Relaxed structures from a DFT study of P on Ga's site at the As core of the 90° Shockley partial in GaAs (F-43m)

They can include metastable forms and reference structures, such as a clean host or a free molecule. Learned potentials proposed many of the starting structures, and made any amorphous part.

The defect in the perfect supercell (As288Ga287P, charge -1, net moment 1 μB), relaxed in r2SCAN:
576
Lattice="20.8284 -19.6372 0 20.8284 19.6372 0 0 0 16.0337" pbc="T T T"
As 20.826 -17.182 0
Ga 23.139 -16.365 0
As 16.199 -13.906 0
As 23.14 -13.91 0.001
Ga 18.513 -13.09 0
Ga 25.454 -13.091 0
As 11.571 -10.634 0
As 18.514 -10.635 0
As 25.454 -10.636 0.002
Ga 13.885 -9.817 0
Ga 20.829 -9.819 0
As 13.885 -7.362 0
As 20.829 -7.364 -0.001
As 27.774 -7.363 0.002
Ga 9.255 -6.544 0
Ga 16.2 -6.545 0
Ga 23.145 -6.546 -0.001
Ga 30.082 -6.509 0.013
As 9.256 -4.09 0
As 16.201 -4.091 0
As 23.147 -4.092 0
Ga 4.624 -3.273 0
Ga 11.57 -3.272 0
Ga 18.517 -3.275 0
Ga 25.464 -3.275 0
As 4.626 -0.819 0
As 11.571 -0.818 0
As 18.517 -0.821 0
As 25.462 -0.819 -0.001
As 32.4 -0.815 -0.001
As 39.339 -0.815 -0.001
Ga 6.94 -0.001 0
Ga 13.886 0.001 -0.001
Ga 20.831 -0.001 0
Ga 41.651 0 0
As 6.941 2.452 0
As 13.886 2.454 -0.001
As 20.83 2.453 0
As 27.773 2.455 0
As 34.714 2.462 0.001
Ga 9.256 3.272 0.001
Ga 16.202 3.27 0
Ga 23.145 3.272 0
Ga 30.088 3.277 0
Ga 37.026 3.276 -0.001
As 9.256 5.723 -0.001
As 16.201 5.72 0.001
As 23.143 5.727 0
As 30.085 5.732 0.001
Ga 18.513 6.546 0.001
Ga 25.457 6.546 0
Ga 32.399 6.549 0
Ga 11.57 6.553 0.002
As 18.513 9 0.001
As 25.456 9.001 0
Ga 13.902 9.802 0.026
Ga 20.826 9.819 0.001
Ga 27.77 9.821 0
As 20.827 12.274 0
As 27.77 12.275 0
Ga 16.221 13.129 -0.001
Ga 23.139 13.091 0
As 23.139 15.546 0
As 13.939 12.243 0.074
Ga 19.667 -16.366 2.004
As 19.669 -13.91 2.005
As 26.614 -13.909 2.004
Ga 15.041 -13.09 2.004
Ga 21.983 -13.092 2.005
As 15.042 -10.635 2.005
As 21.983 -10.637 2.005
As 28.929 -10.635 2.002
Ga 10.413 -9.816 2.004
Ga 17.356 -9.818 2.004
Ga 24.297 -9.819 2.005
As 10.414 -7.362 2.004
As 17.357 -7.363 2.004
As 24.296 -7.364 2.006
As 31.244 -7.363 2.001
Ga 12.727 -6.544 2.004
Ga 19.673 -6.548 2.004
Ga 26.612 -6.548 2.002
Ga 33.547 -6.508 2.009
As 5.783 -4.09 2.004
As 12.728 -4.09 2.004
As 19.674 -4.094 2.003
As 26.623 -4.091 2.003
As 33.543 -4.062 1.977
Ga 8.097 -3.272 2.005
Ga 15.043 -3.273 2.004
Ga 21.989 -3.275 2.004
Ga 28.942 -3.271 1.994
Ga 35.866 -3.281 1.998
As 1.154 -0.819 2.004
As 8.098 -0.819 2.005
As 15.043 -0.819 2.004
As 21.989 -0.82 2.004
As 28.931 -0.815 2.005
As 35.866 -0.82 1.999
Ga 3.467 0 2.004
Ga 10.413 -0.001 2.005
Ga 17.359 -0.003 2.004
Ga 24.305 -0.002 2.003
Ga 31.249 0.001 1.997
Ga 38.177 -0.002 2.002
As 17.359 2.45 2.004
As 3.47 2.454 2.004
As 10.414 2.452 2.005
As 24.302 2.454 2.004
As 31.242 2.459 2.006
As 38.182 2.455 2.004
Ga 5.784 3.273 2.004
Ga 12.728 3.272 2.005
Ga 19.673 3.272 2.004
Ga 26.617 3.272 2.004
Ga 33.556 3.276 2.004
As 12.73 5.723 2.004
As 19.672 5.726 2.004
As 26.615 5.728 2.004
As 33.556 5.731 2.005
Ga 8.101 6.548 2.002
Ga 15.053 6.521 2.019
Ga 21.986 6.546 2.004
Ga 28.928 6.549 2.005
As 15.057 8.962 2.024
As 21.986 9 2.004
As 28.928 9.003 2.004
Ga 10.419 9.816 1.998
Ga 17.354 9.815 2.008
Ga 24.299 9.819 2.005
As 17.36 12.273 2.003
As 24.299 12.274 2.005
Ga 19.672 13.089 2.01
Ga 26.611 13.092 2.004
As 19.665 15.546 2
Ga 21.977 16.363 2.003
As 20.826 -17.183 4.008
Ga 23.14 -16.365 4.008
As 16.198 -13.909 4.009
As 23.142 -13.91 4.008
Ga 18.512 -13.092 4.009
Ga 25.457 -13.09 4.008
As 11.57 -10.634 4.009
As 18.512 -10.637 4.009
As 25.457 -10.636 4.008
Ga 13.884 -9.817 4.008
Ga 20.827 -9.819 4.009
Ga 27.774 -9.817 4.007
As 13.884 -7.363 4.008
As 20.827 -7.365 4.01
As 27.773 -7.363 4.007
Ga 9.256 -6.544 4.008
Ga 16.199 -6.546 4.008
Ga 23.142 -6.546 4.01
Ga 30.091 -6.544 4.005
As 9.256 -4.09 4.009
As 16.201 -4.092 4.008
As 23.147 -4.092 4.008
As 30.089 -4.088 4.006
As 37.024 -4.091 4.007
Ga 4.625 -3.272 4.008
Ga 11.57 -3.272 4.009
Ga 18.517 -3.277 4.007
Ga 25.464 -3.275 4.006
Ga 32.407 -3.272 3.998
As 4.627 -0.817 4.009
As 11.571 -0.819 4.009
As 18.518 -0.824 4.006
As 25.46 -0.819 4.008
As 32.398 -0.815 4.008
As 39.338 -0.819 4.007
Ga 6.941 0.001 4.008
Ga 13.886 -0.001 4.009
Ga 20.832 -0.002 4.008
Ga 27.776 0 4.007
Ga 34.714 -0.003 4.005
As 6.942 2.456 4.008
As 13.887 2.451 4.009
As 20.831 2.452 4.008
As 27.772 2.456 4.009
As 34.712 2.455 4.008
Ga 9.257 3.275 4.008
Ga 16.206 3.26 4.015
Ga 23.146 3.272 4.008
Ga 30.087 3.276 4.008
Ga 37.025 3.272 4.008
As 9.258 5.729 4.008
As 16.209 5.709 4.019
As 23.145 5.726 4.008
As 30.084 5.732 4.009
Ga 11.574 6.548 4.007
Ga 18.517 6.545 4.01
Ga 25.458 6.546 4.008
Ga 32.398 6.548 4.009
As 11.574 9.002 4.007
As 18.518 9 4.01
As 25.458 9.001 4.008
Ga 13.892 9.817 4.004
Ga 20.83 9.818 4.011
Ga 27.77 9.821 4.008
As 13.882 12.274 4
As 20.832 12.273 4.013
As 27.771 12.276 4.008
Ga 16.197 13.091 4.005
Ga 23.144 13.092 4.011
As 23.14 15.547 4.008
Ga 18.509 16.361 4.007
Ga 20.823 19.635 4.008
Ga 19.667 -16.366 6.013
As 19.67 -13.91 6.013
As 26.614 -13.909 6.013
Ga 15.04 -13.091 6.013
Ga 21.984 -13.092 6.013
As 15.041 -10.636 6.013
As 21.985 -10.637 6.013
As 28.93 -10.636 6.012
Ga 10.413 -9.816 6.013
Ga 17.355 -9.819 6.013
Ga 24.3 -9.818 6.012
As 10.413 -7.362 6.013
As 17.354 -7.364 6.012
As 24.301 -7.364 6.012
As 31.244 -7.362 6.012
Ga 12.728 -6.545 6.013
Ga 19.669 -6.547 6.012
Ga 26.618 -6.546 6.012
Ga 33.564 -6.549 6.013
As 5.784 -4.089 6.013
As 12.728 -4.091 6.013
As 19.674 -4.093 6.012
As 26.618 -4.091 6.012
As 33.553 -4.091 6.013
Ga 8.098 -3.271 6.013
Ga 15.043 -3.274 6.013
Ga 21.99 -3.274 6.012
Ga 28.935 -3.275 6.012
Ga 35.867 -3.277 6.013
As 1.154 -0.819 6.013
As 8.099 -0.817 6.013
As 15.044 -0.821 6.013
As 21.988 -0.82 6.013
As 28.93 -0.818 6.013
As 35.868 -0.82 6.013
Ga 3.467 0 6.013
Ga 10.414 0.002 6.013
Ga 17.363 -0.012 6.013
Ga 24.304 -0.002 6.013
Ga 31.245 0.001 6.013
Ga 38.181 -0.004 6.013
As 17.366 2.438 6.013
As 3.47 2.455 6.013
As 10.415 2.455 6.013
As 24.302 2.454 6.013
As 31.241 2.457 6.013
As 38.182 2.453 6.013
Ga 5.784 3.274 6.013
Ga 12.73 3.273 6.013
Ga 19.675 3.27 6.013
Ga 26.616 3.274 6.013
Ga 33.556 3.272 6.013
As 12.73 5.727 6.013
As 19.676 5.725 6.013
As 26.614 5.729 6.013
As 33.555 5.729 6.013
Ga 8.102 6.548 6.012
Ga 15.045 6.545 6.013
Ga 21.989 6.544 6.013
Ga 28.928 6.549 6.013
As 15.042 9.001 6.013
As 21.99 8.999 6.013
As 28.927 9.004 6.013
Ga 10.418 9.821 6.012
Ga 17.357 9.819 6.013
Ga 24.302 9.819 6.013
As 17.353 12.273 6.014
As 24.304 12.274 6.013
Ga 19.667 13.09 6.013
Ga 26.615 13.093 6.013
As 19.668 15.546 6.013
Ga 21.981 16.363 6.013
As 20.826 -17.183 8.017
Ga 23.14 -16.365 8.017
As 16.198 -13.909 8.017
As 23.142 -13.91 8.017
Ga 18.511 -13.092 8.017
Ga 25.457 -13.091 8.017
As 11.57 -10.634 8.017
As 18.512 -10.637 8.016
As 25.457 -10.636 8.017
Ga 13.884 -9.817 8.017
Ga 20.826 -9.819 8.016
Ga 27.774 -9.817 8.018
As 13.885 -7.363 8.017
As 20.826 -7.365 8.015
As 27.773 -7.363 8.017
Ga 9.256 -6.544 8.017
Ga 16.199 -6.546 8.017
Ga 23.141 -6.546 8.015
Ga 30.09 -6.544 8.018
As 9.256 -4.09 8.017
As 16.201 -4.092 8.017
As 23.146 -4.092 8.017
As 30.089 -4.089 8.019
As 37.024 -4.091 8.019
Ga 4.624 -3.272 8.017
Ga 11.571 -3.272 8.017
Ga 18.517 -3.277 8.018
Ga 25.464 -3.275 8.019
Ga 32.406 -3.272 8.027
As 4.627 -0.818 8.017
As 11.571 -0.819 8.016
As 18.518 -0.824 8.019
As 25.46 -0.819 8.017
As 32.398 -0.815 8.017
As 39.338 -0.819 8.018
Ga 6.941 0.001 8.017
Ga 13.886 -0.001 8.016
Ga 20.832 -0.002 8.017
Ga 27.776 0 8.017
Ga 34.714 -0.003 8.021
As 6.942 2.456 8.017
As 13.887 2.451 8.016
As 20.832 2.452 8.018
As 27.772 2.456 8.016
As 34.712 2.455 8.017
Ga 9.257 3.275 8.017
Ga 16.206 3.26 8.011
Ga 23.146 3.271 8.018
Ga 30.086 3.276 8.017
Ga 37.025 3.272 8.017
As 9.258 5.729 8.018
As 16.209 5.709 8.006
As 23.145 5.726 8.018
As 30.084 5.732 8.016
Ga 11.574 6.548 8.018
Ga 18.517 6.545 8.016
Ga 25.458 6.546 8.018
Ga 32.399 6.548 8.017
As 11.573 9.002 8.017
As 18.518 9 8.016
As 25.458 9.001 8.018
Ga 13.891 9.816 8.022
Ga 20.83 9.818 8.015
Ga 27.771 9.821 8.017
As 13.882 12.274 8.026
As 20.831 12.273 8.015
As 27.771 12.275 8.018
Ga 16.196 13.091 8.022
Ga 23.143 13.092 8.015
As 23.139 15.547 8.018
Ga 18.509 16.361 8.019
Ga 20.823 19.635 8.018
Ga 19.667 -16.366 10.021
As 19.669 -13.91 10.021
As 26.614 -13.91 10.021
Ga 15.041 -13.09 10.021
Ga 21.982 -13.092 10.02
As 15.042 -10.635 10.021
As 21.983 -10.638 10.02
As 28.928 -10.636 10.022
Ga 10.413 -9.816 10.021
Ga 17.356 -9.818 10.021
Ga 24.297 -9.819 10.02
As 10.414 -7.362 10.021
As 17.357 -7.364 10.021
As 24.294 -7.364 10.018
As 31.242 -7.363 10.023
Ga 12.728 -6.544 10.021
Ga 19.673 -6.548 10.021
Ga 26.61 -6.548 10.021
Ga 33.544 -6.507 10.016
As 5.783 -4.091 10.021
As 12.728 -4.09 10.021
As 19.674 -4.094 10.022
As 26.622 -4.091 10.022
As 33.542 -4.062 10.049
Ga 8.097 -3.272 10.021
Ga 15.043 -3.273 10.021
Ga 21.989 -3.275 10.021
Ga 28.942 -3.27 10.031
Ga 35.866 -3.281 10.028
As 1.154 -0.819 10.022
As 8.098 -0.819 10.021
As 15.044 -0.819 10.021
As 21.989 -0.82 10.021
As 28.931 -0.814 10.02
As 35.866 -0.82 10.026
Ga 3.467 -0.001 10.021
Ga 10.413 -0.001 10.02
Ga 17.36 -0.003 10.021
Ga 24.305 -0.002 10.022
Ga 31.249 0.001 10.028
Ga 38.177 -0.002 10.023
As 17.359 2.45 10.021
As 3.469 2.454 10.021
As 10.414 2.452 10.02
As 24.302 2.453 10.022
As 31.242 2.459 10.02
As 38.182 2.454 10.021
Ga 5.784 3.273 10.021
Ga 12.728 3.271 10.021
Ga 19.673 3.272 10.021
Ga 26.617 3.272 10.022
Ga 33.556 3.276 10.021
As 12.73 5.722 10.02
As 19.672 5.726 10.021
As 26.615 5.728 10.022
As 33.556 5.731 10.02
Ga 8.101 6.547 10.023
Ga 15.053 6.521 10.007
Ga 21.986 6.546 10.021
Ga 28.928 6.549 10.021
As 15.056 8.962 10.002
As 21.986 9 10.021
As 28.928 9.003 10.021
Ga 10.419 9.815 10.027
Ga 17.353 9.815 10.019
Ga 24.299 9.819 10.021
As 17.357 12.273 10.026
As 24.299 12.274 10.021
Ga 19.67 13.089 10.018
Ga 26.612 13.092 10.021
As 19.664 15.546 10.026
Ga 21.977 16.363 10.022
As 20.825 -17.182 12.025
Ga 23.138 -16.365 12.025
As 16.199 -13.906 12.025
As 23.14 -13.91 12.024
Ga 18.513 -13.09 12.025
Ga 25.454 -13.092 12.025
As 11.571 -10.634 12.025
As 18.514 -10.635 12.025
As 25.454 -10.637 12.023
Ga 13.885 -9.817 12.025
Ga 20.829 -9.819 12.025
Ga 27.77 -9.821 12.029
As 13.885 -7.362 12.025
As 20.83 -7.365 12.026
As 27.771 -7.364 12.021
Ga 9.255 -6.544 12.025
Ga 16.2 -6.545 12.025
Ga 23.145 -6.546 12.026
Ga 30.077 -6.508 12.009
As 9.256 -4.09 12.025
As 16.201 -4.091 12.025
As 23.147 -4.092 12.025
As 30.116 -4.063 12.027
Ga 4.624 -3.274 12.025
Ga 11.57 -3.272 12.025
Ga 18.517 -3.275 12.025
Ga 25.464 -3.275 12.025
As 4.625 -0.819 12.025
As 11.571 -0.818 12.025
As 18.517 -0.821 12.025
As 25.462 -0.819 12.026
As 32.4 -0.815 12.026
As 39.339 -0.815 12.027
Ga 6.939 -0.001 12.025
Ga 13.886 0.001 12.026
Ga 20.831 -0.001 12.025
Ga 27.779 -0.001 12.028
Ga 34.708 0.006 12.034
Ga 41.65 0 12.026
As 6.941 2.452 12.025
As 13.886 2.454 12.026
As 20.83 2.453 12.025
As 27.773 2.455 12.025
As 34.713 2.462 12.024
Ga 9.256 3.272 12.024
Ga 16.202 3.269 12.026
Ga 23.145 3.272 12.026
Ga 30.088 3.276 12.025
Ga 37.026 3.276 12.026
As 9.256 5.722 12.026
As 16.201 5.72 12.025
As 23.143 5.727 12.026
As 30.085 5.732 12.025
Ga 18.513 6.546 12.025
Ga 25.457 6.546 12.025
Ga 32.399 6.549 12.025
Ga 11.57 6.552 12.022
As 11.572 9.002 12.029
As 18.513 9 12.025
As 25.457 9.001 12.026
Ga 13.901 9.8 12.001
Ga 20.826 9.819 12.025
Ga 27.77 9.821 12.025
As 13.935 12.241 11.951
As 20.827 12.273 12.026
As 27.77 12.275 12.025
Ga 16.218 13.13 12.032
Ga 23.139 13.091 12.026
As 23.139 15.546 12.026
Ga 18.497 16.366 12.029
As 37.009 -4.062 12.052
Ga 32.467 -3.275 12.141
Ga 19.668 -16.362 14.03
As 19.671 -13.907 14.03
As 26.599 -13.927 14.029
Ga 15.042 -13.089 14.03
Ga 21.985 -13.091 14.03
As 28.902 -10.673 14.029
As 15.042 -10.634 14.03
As 21.986 -10.636 14.029
Ga 10.413 -9.816 14.03
Ga 17.357 -9.818 14.029
Ga 24.301 -9.818 14.029
Ga 31.21 -9.832 14.029
As 10.413 -7.362 14.03
As 17.357 -7.363 14.029
As 24.304 -7.364 14.029
As 31.148 -7.391 14.025
Ga 12.728 -6.544 14.03
Ga 19.672 -6.547 14.029
Ga 26.621 -6.545 14.029
As 33.556 -4.329 14.029
As 5.783 -4.09 14.03
As 12.728 -4.09 14.03
As 19.674 -4.092 14.029
As 26.619 -4.091 14.029
Ga 8.097 -3.272 14.03
Ga 15.043 -3.273 14.029
Ga 21.99 -3.274 14.029
Ga 28.939 -3.28 14.029
Ga 35.736 -3.277 14.03
As 1.151 -0.821 14.03
As 8.099 -0.818 14.03
As 15.044 -0.819 14.029
As 21.989 -0.819 14.029
As 28.937 -0.819 14.029
As 35.868 -0.816 14.03
Ga 3.463 -0.006 14.03
Ga 10.413 0.001 14.029
Ga 17.36 -0.003 14.03
Ga 24.305 -0.002 14.029
Ga 31.254 0.006 14.03
Ga 38.174 0.001 14.03
As 3.463 2.447 14.03
As 17.359 2.449 14.03
As 10.414 2.455 14.029
As 24.302 2.454 14.03
As 31.241 2.462 14.03
As 38.185 2.458 14.03
Ga 5.775 3.261 14.029
Ga 12.728 3.279 14.029
Ga 19.673 3.272 14.03
Ga 26.617 3.273 14.03
Ga 33.557 3.277 14.03
As 12.729 5.731 14.029
As 19.671 5.726 14.03
As 26.615 5.729 14.03
As 33.556 5.732 14.03
Ga 8.081 6.523 14.029
Ga 15.047 6.549 14.03
Ga 21.985 6.546 14.03
Ga 28.928 6.548 14.03
As 15.041 8.999 14.03
As 21.985 9 14.03
As 28.928 9.003 14.03
Ga 17.35 9.813 14.03
Ga 24.298 9.819 14.03
P 12.732 12 14.028
As 17.357 12.272 14.031
As 24.299 12.274 14.03
Ga 19.666 13.092 14.03
Ga 26.612 13.092 14.03
As 19.664 15.547 14.03
Ga 21.976 16.361 14.03
Ga 32.468 -3.276 15.918
Ga 27.771 -9.82 16.029
As 30.117 -4.063 16.031
As 37.01 -4.063 16.008
Ga 27.779 -0.002 16.03
Ga 34.708 0.006 16.025
As 11.573 9.003 16.029
Ga 18.497 16.366 16.03
